Relaxed crystal structures

Ba2GeSi7O18 (P1), relaxed in r2SCAN:
{"group": "P1", "cell": {"a": 7.918, "b": 11.475, "c": 4.722, "alpha": 78.28, "beta": 89.65, "gamma": 90.05}, "sites": [["Ba", "1a", 0.25, 0.5564, 0.8318], ["Ba", "1a", 0.7464, 0.4439, 0.3799], ["Si", "1a", 0.0573, 0.2806, 0.8947], ["Si", "1a", 0.4451, 0.2794, 0.8881], ["Si", "1a", 0.9431, 0.7189, 0.189], ["Si", "1a", 0.5519, 0.7226, 0.1726], ["Ge", "1a", 0.9431, 0.1262, 0.4491], ["Si", "1a", 0.5498, 0.1283, 0.4406], ["Si", "1a", 0.0546, 0.8663, 0.5947], ["Si", "1a", 0.4401, 0.8718, 0.5758], ["O", "1a", -0.0015, 0.9919, 0.6718], ["O", "1a", 0.4906, 0.0015, 0.6324], ["O", "1a", 0.0738, 0.1609, 0.1494], ["O", "1a", 0.4308, 0.1681, 0.1636], ["O", "1a", 0.9342, 0.8313, 0.352], ["O", "1a", 0.558, 0.8371, 0.3279], ["O", "1a", 0.945, 0.2431, 0.6341], ["O", "1a", 0.5476, 0.2302, 0.6323], ["O", "1a", 0.0492, 0.7636, 0.8857], ["O", "1a", 0.455, 0.7689, 0.8642], ["O", "1a", 0.2511, 0.3088, 0.7718], ["O", "1a", 0.7486, 0.6938, 0.0973], ["O", "1a", 0.246, 0.8713, 0.4725], ["O", "1a", 0.7395, 0.1209, 0.3169], ["O", "1a", 0.975, 0.3952, 0.9744], ["O", "1a", 0.534, 0.3966, 0.9414], ["O", "1a", 0.0258, 0.601, 0.3645], ["O", "1a", 0.4622, 0.6057, 0.3427]]}

Sr2GeSi7O18 (P1), relaxed in r2SCAN:
{"group": "P1", "cell": {"a": 11.65, "b": 7.747, "c": 4.699, "alpha": 89.78, "beta": 102.26, "gamma": 70.01}, "sites": [["Sr", "1a", 0.4496, 0.7752, 0.1436], ["Sr", "1a", 0.5506, 0.228, 0.8551], ["Ge", "1a", 0.2831, 0.159, 0.5089], ["Si", "1a", 0.2861, 0.5665, 0.5183], ["Si", "1a", 0.7135, 0.8428, 0.47], ["Si", "1a", 0.7116, 0.4426, 0.4772], ["Si", "1a", 0.1164, 0.1396, 0.9004], ["Si", "1a", 0.1231, 0.7417, 0.9167], ["Si", "1a", 0.8737, 0.8603, 0.0714], ["Si", "1a", 0.8712, 0.26, 0.0778], ["O", "1a", -0.0053, 0.2777, -0.0032], ["O", "1a", 0.0002, 0.7199, -0.004], ["O", "1a", 0.1431, 0.2385, 0.6328], ["O", "1a", 0.1646, 0.6116, 0.6644], ["O", "1a", 0.8376, 0.77, 0.3316], ["O", "1a", 0.8369, 0.3814, 0.3436], ["O", "1a", 0.2418, 0.0756, 0.1656], ["O", "1a", 0.2391, 0.6922, 0.2034], ["O", "1a", 0.7564, 0.9191, 0.7871], ["O", "1a", 0.7517, 0.3253, 0.7979], ["O", "1a", 0.3246, 0.3511, 0.4385], ["O", "1a", 0.6789, 0.6606, 0.5377], ["O", "1a", 0.0927, 0.9528, 0.7987], ["O", "1a", 0.895, 0.0481, 0.1746], ["O", "1a", 0.4137, 1.0004, 0.7197], ["O", "1a", 0.4043, 0.5959, 0.7159], ["O", "1a", 0.5949, 0.9933, 0.2714], ["O", "1a", 0.5927, 0.4155, 0.2789]]}

BeSi4O9 (C2), relaxed in HSEsol:
{"group": "C2", "cell": {"a": 26.05, "b": 4.726, "c": 5.349, "beta": 89.28}, "sites": [["Be", "2a", 0, 0.4687, 0], ["Be", "2a", 0, 0.97, 0], ["Si", "4c", 0.0792, 0.7749, 0.6659], ["Si", "4c", 0.0824, 0.2657, 0.3184], ["Si", "4c", 0.1661, 0.9691, -0.0122], ["Si", "4c", 0.2467, 0.2929, 0.6687], ["O", "4c", 0.0348, 0.2237, 0.1316], ["O", "4c", 0.0284, 0.7147, 0.8334], ["O", "4c", 0.0731, 0.0963, 0.5749], ["O", "4c", 0.0858, 0.5895, 0.4135], ["O", "4c", 0.1289, 0.755, 0.8411], ["O", "4c", 0.1346, 0.1646, 0.183], ["O", "4c", 0.1947, 0.1752, 0.7922], ["O", "4c", 0.2074, 0.7809, 0.134], ["O", "4c", 0.2378, 0.612, 0.576]]}

BeSi4O9 (C2), relaxed in r2SCAN:
{"group": "C2", "cell": {"a": 26.066, "b": 4.74, "c": 5.356, "beta": 89.46}, "sites": [["Be", "2a", 0, 0.4674, 0], ["Be", "2a", 0, 0.9687, 0], ["Si", "4c", 0.0791, 0.7753, 0.6654], ["Si", "4c", 0.0831, 0.2664, 0.3188], ["Si", "4c", 0.1663, 0.9685, -0.0126], ["Si", "4c", 0.2461, 0.2942, 0.6686], ["O", "4c", 0.0356, 0.2225, 0.1298], ["O", "4c", 0.0278, 0.7134, 0.8291], ["O", "4c", 0.0734, 0.0987, 0.5768], ["O", "4c", 0.0863, 0.5919, 0.4113], ["O", "4c", 0.1285, 0.7523, 0.8448], ["O", "4c", 0.1358, 0.1645, 0.1871], ["O", "4c", 0.1936, 0.1758, 0.7875], ["O", "4c", 0.2085, 0.7798, 0.1292], ["O", "4c", 0.2375, 0.6144, 0.5763]]}

BeSi4O9 (C2), relaxed in HSEsol:
{"group": "C2", "cell": {"a": 8.647, "b": 4.732, "c": 16.056, "beta": 89.38}, "sites": [["Be", "2a", 0, 0.47, 0], ["Be", "2a", 0, 0.9712, 0], ["Si", "4c", 0.2495, 0.2718, 0.1045], ["Si", "4c", 0.2405, 0.7713, 0.2196], ["Si", "4c", 0.0066, 0.4434, 0.33], ["Si", "4c", 0.2634, 0.2374, 0.4429], ["O", "4c", 0.1004, 0.2235, 0.0465], ["O", "4c", 0.4075, 0.2171, 0.0523], ["O", "4c", 0.2607, 0.5968, 0.1341], ["O", "4c", 0.2284, 0.0941, 0.1895], ["O", "4c", 0.0876, 0.6659, 0.2676], ["O", "4c", 0.3871, 0.7461, 0.2802], ["O", "4c", 0.1338, 0.243, 0.372], ["O", "4c", 0.4204, 0.1176, 0.4028], ["O", "4c", 0.2936, 0.5482, 0.4793]]}

Be2GeSi7O18 (P1), relaxed in HSEsol:
{"group": "P1", "cell": {"a": 13.3, "b": 4.729, "c": 5.371, "alpha": 89.98, "beta": 89.28, "gamma": 79.35}, "sites": [["Be", "1a", 0, 0.4674, 0], ["Be", "1a", 0.0001, 0.9687, 0.0001], ["Si", "1a", 0.1566, 0.6926, 0.6651], ["Si", "1a", 0.8431, 0.855, 0.3351], ["Si", "1a", 0.1637, 0.1788, 0.3188], ["Si", "1a", 0.8363, 0.3485, 0.6817], ["Si", "1a", 0.3299, 0.8074, 0.9808], ["Si", "1a", 0.6694, 0.1378, 0.0103], ["Ge", "1a", 0.4908, 0.0659, 0.6599], ["Si", "1a", 0.5074, 0.5589, 0.3129], ["O", "1a", 0.07, 0.1866, 0.1291], ["O", "1a", 0.9303, 0.2588, 0.8705], ["O", "1a", 0.0559, 0.6839, 0.8329], ["O", "1a", 0.944, 0.7422, 0.1675], ["O", "1a", 0.1427, 0.0196, 0.5724], ["O", "1a", 0.8562, 0.1684, 0.4273], ["O", "1a", 0.1708, 0.498, 0.4153], ["O", "1a", 0.8293, 0.6753, 0.5855], ["O", "1a", 0.2558, 0.6274, 0.8403], ["O", "1a", 0.7438, 0.8901, 0.1609], ["O", "1a", 0.2686, 0.0214, 0.1884], ["O", "1a", 0.7319, 0.2997, 0.8141], ["O", "1a", 0.3777, 1.0031, 0.7831], ["O", "1a", 0.6114, 0.377, 0.2011], ["O", "1a", 0.4177, 0.5772, 0.1119], ["O", "1a", 0.5894, 0.9804, 0.8665], ["O", "1a", 0.4753, 0.4213, 0.5713], ["O", "1a", 0.5228, 0.8782, 0.3855]]}

Be2GeSi7O18 (P1), relaxed in r2SCAN:
{"group": "P1", "cell": {"a": 13.333, "b": 4.733, "c": 5.375, "alpha": 89.89, "beta": 89.77, "gamma": 79.96}, "sites": [["Be", "1a", 0, 0.4674, 0], ["Be", "1a", -0.0001, 0.9684, 0.0006], ["Si", "1a", 0.1545, 0.7017, 0.6634], ["Si", "1a", 0.8441, 0.8522, 0.3339], ["Si", "1a", 0.1647, 0.1904, 0.321], ["Si", "1a", 0.8354, 0.3466, 0.6796], ["Ge", "1a", 0.3345, 0.8061, 0.9847], ["Si", "1a", 0.6705, 0.1347, 0.0116], ["Si", "1a", 0.4981, 0.0543, 0.6643], ["Si", "1a", 0.5169, 0.5453, 0.3305], ["O", "1a", 0.0719, 0.1849, 0.128], ["O", "1a", 0.9288, 0.258, 0.8725], ["O", "1a", 0.0531, 0.6897, 0.827], ["O", "1a", 0.9456, 0.7389, 0.1718], ["O", "1a", 0.1462, 0.0329, 0.5803], ["O", "1a", 0.8568, 0.1686, 0.4238], ["O", "1a", 0.1658, 0.5184, 0.4068], ["O", "1a", 0.8286, 0.6756, 0.5864], ["O", "1a", 0.2535, 0.6082, 0.8385], ["O", "1a", 0.746, 0.8808, 0.1533], ["O", "1a", 0.2732, 0.0497, 0.202], ["O", "1a", 0.7302, 0.2945, 0.806], ["O", "1a", 0.3891, 1, 0.7635], ["O", "1a", 0.6206, 0.3742, 0.2107], ["O", "1a", 0.4261, 0.5568, 0.1306], ["O", "1a", 0.5845, 0.9874, 0.8766], ["O", "1a", 0.4871, 0.3852, 0.5795], ["O", "1a", 0.5322, 0.861, 0.4189]]}

BeSi4O9 (C2), relaxed in HSEsol:
{"group": "C2", "cell": {"a": 26.466, "b": 5.184, "c": 4.826, "beta": 90.33}, "sites": [["Be", "2a", 0, 0.995, 0], ["Be", "2b", 0, 0.9882, 0.5], ["Si", "4c", 0.0817, 0.6725, 0.7989], ["Si", "4c", 0.0819, 0.3161, 0.2952], ["Si", "4c", 0.165, 1.016, 0.9818], ["Si", "4c", 0.2526, 0.8106, 0.3214], ["O", "4c", 0.0315, 0.1442, 0.2544], ["O", "4c", 0.0311, 0.8397, 0.7485], ["O", "4c", 0.0795, 0.5756, 0.1144], ["O", "4c", 0.0853, 0.4167, 0.6106], ["O", "4c", 0.1304, 0.8567, 0.7651], ["O", "4c", 0.1308, 0.1472, 0.2175], ["O", "4c", 0.205, 0.8167, 0.1131], ["O", "4c", 0.1954, 0.2434, 0.8311], ["O", "4c", 0.259, 0.0912, 0.4545]]}

BeSi4O9 (C2), relaxed in r2SCAN:
{"group": "C2", "cell": {"a": 13.86, "b": 4.751, "c": 10.175, "beta": 97.54}, "sites": [["Be", "2a", 0, 0.466, 0], ["Be", "2a", 0, 0.968, 0], ["Si", "4c", 0.1925, 0.2398, 0.9414], ["Si", "4c", 0.5341, 0.2905, 0.2685], ["Si", "4c", 0.8599, 0.2863, 0.6037], ["Si", "4c", 0.3386, 0.4615, 0.3393], ["O", "4c", 0.0809, 0.2178, 0.9749], ["O", "4c", 0.4271, 0.2596, 0.3124], ["O", "4c", 0.7465, 0.258, 0.6219], ["O", "4c", 0.1996, 0.1411, 0.7914], ["O", "4c", 0.5291, 0.2161, 0.1125], ["O", "4c", 0.8752, 0.1785, 0.4581], ["O", "4c", 0.2312, 0.5608, 0.9562], ["O", "4c", 0.5715, 0.6126, 0.2837], ["O", "4c", 0.8917, 0.6099, 0.6292]]}

BeSi4O9 (C2), relaxed in r2SCAN:
{"group": "C2", "cell": {"a": 13.724, "b": 4.755, "c": 10.313, "beta": 97.38}, "sites": [["Be", "2a", 0, 0.468, 0], ["Be", "2a", 0, 0.9693, 0], ["Si", "4c", 0.0251, 0.2299, 0.272], ["Si", "4c", 0.3584, 0.2321, 0.6201], ["Si", "4c", 0.6895, 0.2741, 0.9488], ["Si", "4c", 0.3353, 0.4179, 0.3341], ["O", "4c", 0.008, 0.2182, 0.1134], ["O", "4c", 0.3477, 0.2212, 0.4625], ["O", "4c", 0.6778, 0.216, 0.7931], ["O", "4c", 0.9307, 0.1162, 0.3338], ["O", "4c", 0.2594, 0.1187, 0.669], ["O", "4c", 0.5849, 0.2187, 1.0014], ["O", "4c", 0.047, 0.5507, 0.318], ["O", "4c", 0.3782, 0.55, 0.6716], ["O", "4c", 0.7195, 0.5994, 0.9764]]}
